Relaxed structures from a DFT study of these cases:
- V (Im-3m)
- pseudomorphic V on Zn(0001)

They can include metastable forms and reference structures, such as a clean host or a free molecule. Learned potentials proposed many of the starting structures, and made any amorphous part.

Whole layers (VZn8, net moment 1.1 μB), relaxed in r2SCAN+rVV10 with the first 2 atoms held:
9
Lattice="2.5944 0 0 1.2972 2.2468 0 0 0 39.1" pbc="T T F"
Zn 0 0 2
Zn 2.594 1.498 4.44
Zn 1.297 2.246 6.832
Zn 2.594 1.497 9.276
Zn 1.297 2.245 11.783
Zn 2.594 1.495 14.251
Zn 1.297 2.243 16.633
Zn 2.594 1.494 18.93
V 1.297 2.243 21.167

Whole layers (VZn8, net moment 1.2 μB), relaxed in r2SCAN+rVV10 with the first 2 atoms held:
9
Lattice="2.5944 0 0 1.2972 2.2468 0 0 0 39.1" pbc="T T F"
Zn 0 0 2
Zn 2.594 1.498 4.44
Zn 1.297 2.246 6.832
Zn 2.594 1.495 9.275
Zn 1.297 2.243 11.78
Zn 2.594 1.492 14.249
Zn 1.297 2.24 16.631
Zn 2.594 1.489 18.953
V 1.297 0.739 21.197

Whole layers (VZn8), relaxed in PBEsol with the first 2 atoms held:
9
Lattice="2.5966 0 0 1.2983 2.2487 0 0 0 39.1332" pbc="T T F"
Zn 0 0 2.002
Zn 2.597 1.499 4.444
Zn 0 0 6.839
Zn 2.597 1.5 9.282
Zn 2.597 0.002 11.769
Zn 2.597 1.502 14.235
Zn 2.597 0.004 16.628
Zn 2.597 1.505 18.939
V 2.597 0.006 21.168

Whole layers (VZn8, net moment 0.3 μB), relaxed in rev-vdW-DF2 with the first 2 atoms held:
9
Lattice="2.6269 0 0 1.3135 2.275 0 0 0 39.5899" pbc="T T F"
Zn 0 0 2.025
Zn 2.627 1.517 4.496
Zn 1.313 2.274 6.957
Zn 2.627 1.514 9.473
Zn 1.313 2.271 12.039
Zn 2.627 1.511 14.586
Zn 1.313 2.268 17.056
Zn 2.627 1.508 19.43
V 1.313 2.265 21.676

Whole layers (VZn8, net moment 0.9 μB), relaxed in RPBE with the first 2 atoms held:
9
Lattice="2.6765 0 0 1.3383 2.3179 0 0 0 40.3375" pbc="T T F"
Zn 0 0 2.063
Zn 2.677 1.545 4.581
Zn 1.338 2.317 7.09
Zn 2.677 1.543 9.655
Zn 1.338 2.314 12.283
Zn 2.676 1.54 14.892
Zn 1.338 2.312 17.409
Zn 2.676 1.538 19.823
V 1.338 2.311 22.094

Whole layers (V2Zn8, net moment 1.2 μB), relaxed in r2SCAN+rVV10 with the first 2 atoms held:
10
Lattice="2.5944 0 0 1.2972 2.2468 0 0 0 39.1" pbc="T T F"
Zn 0 0 2
Zn 2.594 1.498 4.44
Zn 0 0 6.831
Zn 2.594 1.499 9.272
Zn 2.594 0.002 11.772
Zn 2.594 1.5 14.231
Zn 1.297 2.246 16.606
Zn 2.594 1.497 18.901
V 2.594 0.022 21.146
V 1.297 1.215 23.385

Whole layers (V2Zn8), relaxed in r2SCAN+rVV10 with the first 2 atoms held:
10
Lattice="2.5944 0 0 1.2972 2.2468 0 0 0 39.1" pbc="T T F"
Zn 0 0 2
Zn 2.594 1.498 4.44
Zn 2.594 0.001 6.831
Zn 2.594 1.5 9.27
Zn 2.594 0.003 11.769
Zn 2.594 1.5 14.23
Zn 2.594 0.004 16.61
Zn 2.594 1.5 18.909
V 2.594 0.017 21.163
V 1.297 0.017 23.291

Whole layers (V2Zn8), relaxed in PBEsol with the first 2 atoms held:
10
Lattice="2.5966 0 0 1.2983 2.2487 0 0 0 39.1332" pbc="T T F"
Zn 0 0 2.002
Zn 2.597 1.499 4.444
Zn 2.597 0.001 6.835
Zn 2.597 1.5 9.27
Zn 2.597 0.003 11.751
Zn 2.597 1.501 14.209
Zn 2.597 0.005 16.6
Zn 2.597 1.503 18.913
V 2.597 0.027 21.162
V 1.298 0.025 23.255

Whole layers (V2Zn8), relaxed in rev-vdW-DF2 with the first 2 atoms held:
10
Lattice="2.6269 0 0 1.3135 2.275 0 0 0 39.5899" pbc="T T F"
Zn 0 0 2.025
Zn 2.627 1.517 4.496
Zn 0 0 6.958
Zn 2.628 1.516 9.475
Zn 0.001 0 12.033
Zn 2.628 1.515 14.579
Zn 0.002 0.001 17.049
Zn 2.629 1.516 19.425
V 2.629 0.021 21.693
V 1.316 0.019 23.774

Whole layers (V2Zn8), relaxed in RPBE with the first 2 atoms held:
10
Lattice="2.6765 0 0 1.3383 2.3179 0 0 0 40.3375" pbc="T T F"
Zn 0 0 2.063
Zn 2.677 1.545 4.581
Zn 1.338 2.317 7.093
Zn 2.676 1.543 9.659
Zn 1.337 2.314 12.275
Zn 2.675 1.538 14.874
Zn 1.336 2.312 17.39
Zn 2.674 1.537 19.806
V 2.673 0.007 22.104
V 1.335 0.007 24.191

Whole layers (V3Zn8, net moment 0.8 μB), relaxed in r2SCAN+rVV10 with the first 2 atoms held:
11
Lattice="2.5944 0 0 1.2972 2.2468 0 0 0 39.1" pbc="T T F"
Zn 0 0 2
Zn 2.594 1.498 4.44
Zn 1.297 2.246 6.831
Zn 2.594 1.497 9.273
Zn 1.297 2.246 11.774
Zn 2.594 1.497 14.234
Zn 2.594 0.002 16.606
Zn 2.594 1.512 18.897
V 2.594 0.026 21.155
V 1.297 0.052 23.35
V 2.594 0.055 25.49

Whole layers (V3Zn8), relaxed in PBEsol with the first 2 atoms held:
11
Lattice="2.5966 0 0 1.2983 2.2487 0 0 0 39.1332" pbc="T T F"
Zn 0 0 2.002
Zn 2.597 1.499 4.444
Zn 0 0 6.835
Zn 2.597 1.5 9.271
Zn 2.597 0.002 11.757
Zn 2.597 1.502 14.217
Zn 2.597 0.008 16.603
Zn 2.597 1.522 18.91
V 2.597 0.034 21.164
V 1.298 0.047 23.328
V 2.597 0.047 25.428

Whole layers (V3Zn8), relaxed in rev-vdW-DF2 with the first 2 atoms held:
11
Lattice="2.6269 0 0 1.3135 2.275 0 0 0 39.5899" pbc="T T F"
Zn 0 0 2.025
Zn 2.627 1.517 4.496
Zn 0.003 0.003 6.953
Zn 2.634 1.523 9.463
Zn 0.011 0.011 12.025
Zn 2.641 1.533 14.568
Zn 0.018 0.026 17.026
Zn 2.647 1.562 19.391
V 2.649 0.056 21.662
V 1.336 0.07 23.823
V 2.649 0.071 25.922

Whole layers (V3Zn8), relaxed in RPBE with the first 2 atoms held:
11
Lattice="2.6765 0 0 1.3383 2.3179 0 0 0 40.3375" pbc="T T F"
Zn 0 0 2.063
Zn 2.677 1.545 4.581
Zn 0 0.001 7.09
Zn 2.677 1.547 9.655
Zn 2.677 0.003 12.277
Zn 2.678 1.549 14.874
Zn 2.679 0.011 17.379
Zn 2.68 1.57 19.784
V 2.68 0.035 22.085
V 1.343 0.054 24.268
V 2.681 0.057 26.386

Whole layers (VZn8, net moment 1 μB), relaxed in r2SCAN+rVV10 with the first 2 atoms held:
9
Lattice="2.5944 0 0 1.2972 2.2468 0 0 0 39.1" pbc="T T F"
Zn 0 0 2
Zn 2.594 1.498 4.44
Zn 1.297 2.246 6.858
Zn 2.594 1.496 9.338
Zn 1.297 2.244 11.818
Zn 2.594 1.494 14.204
Zn 1.297 2.242 16.504
V 2.594 1.493 18.748
Zn 1.297 2.242 21.072

Whole layers (VZn8, net moment 0.7 μB), relaxed in r2SCAN+rVV10 with the first 2 atoms held:
9
Lattice="2.5944 0 0 1.2972 2.2468 0 0 0 39.1" pbc="T T F"
Zn 0 0 2
Zn 2.594 1.498 4.44
Zn 1.297 2.246 6.857
Zn 2.594 1.497 9.341
Zn 1.297 2.246 11.83
Zn 2.594 1.497 14.221
Zn 1.297 2.246 16.522
V 2.594 1.497 18.769
Zn 1.297 0.749 21.111

Whole layers (VZn8, net moment 0.1 μB), relaxed in PBEsol with the first 2 atoms held:
9
Lattice="2.5966 0 0 1.2983 2.2487 0 0 0 39.1332" pbc="T T F"
Zn 0 0 2.002
Zn 2.597 1.499 4.444
Zn 2.597 0.001 6.859
Zn 2.597 1.501 9.334
Zn 2.597 0.003 11.813
Zn 2.597 1.503 14.206
Zn 2.597 0.005 16.512
V 2.597 1.504 18.752
Zn 2.597 0.005 21.081

Whole layers (VZn8, net moment 0.3 μB), relaxed in rev-vdW-DF2 with the first 2 atoms held:
9
Lattice="2.6269 0 0 1.3135 2.275 0 0 0 39.5899" pbc="T T F"
Zn 0 0 2.025
Zn 2.627 1.517 4.496
Zn 2.627 0.003 6.982
Zn 2.627 1.522 9.544
Zn 2.627 0.007 12.106
Zn 2.627 1.525 14.572
Zn 2.627 0.008 16.935
V 2.627 1.524 19.19
Zn 2.627 0.008 21.54

Whole layers (VZn8, net moment 0.6 μB), relaxed in RPBE with the first 2 atoms held:
9
Lattice="2.6765 0 0 1.3383 2.3179 0 0 0 40.3375" pbc="T T F"
Zn 0 0 2.063
Zn 2.677 1.545 4.581
Zn 1.338 2.317 7.12
Zn 2.676 1.545 9.737
Zn 1.338 2.317 12.354
Zn 2.677 1.545 14.865
Zn 1.338 2.317 17.273
V 2.676 1.545 19.554
Zn 1.338 2.317 21.925
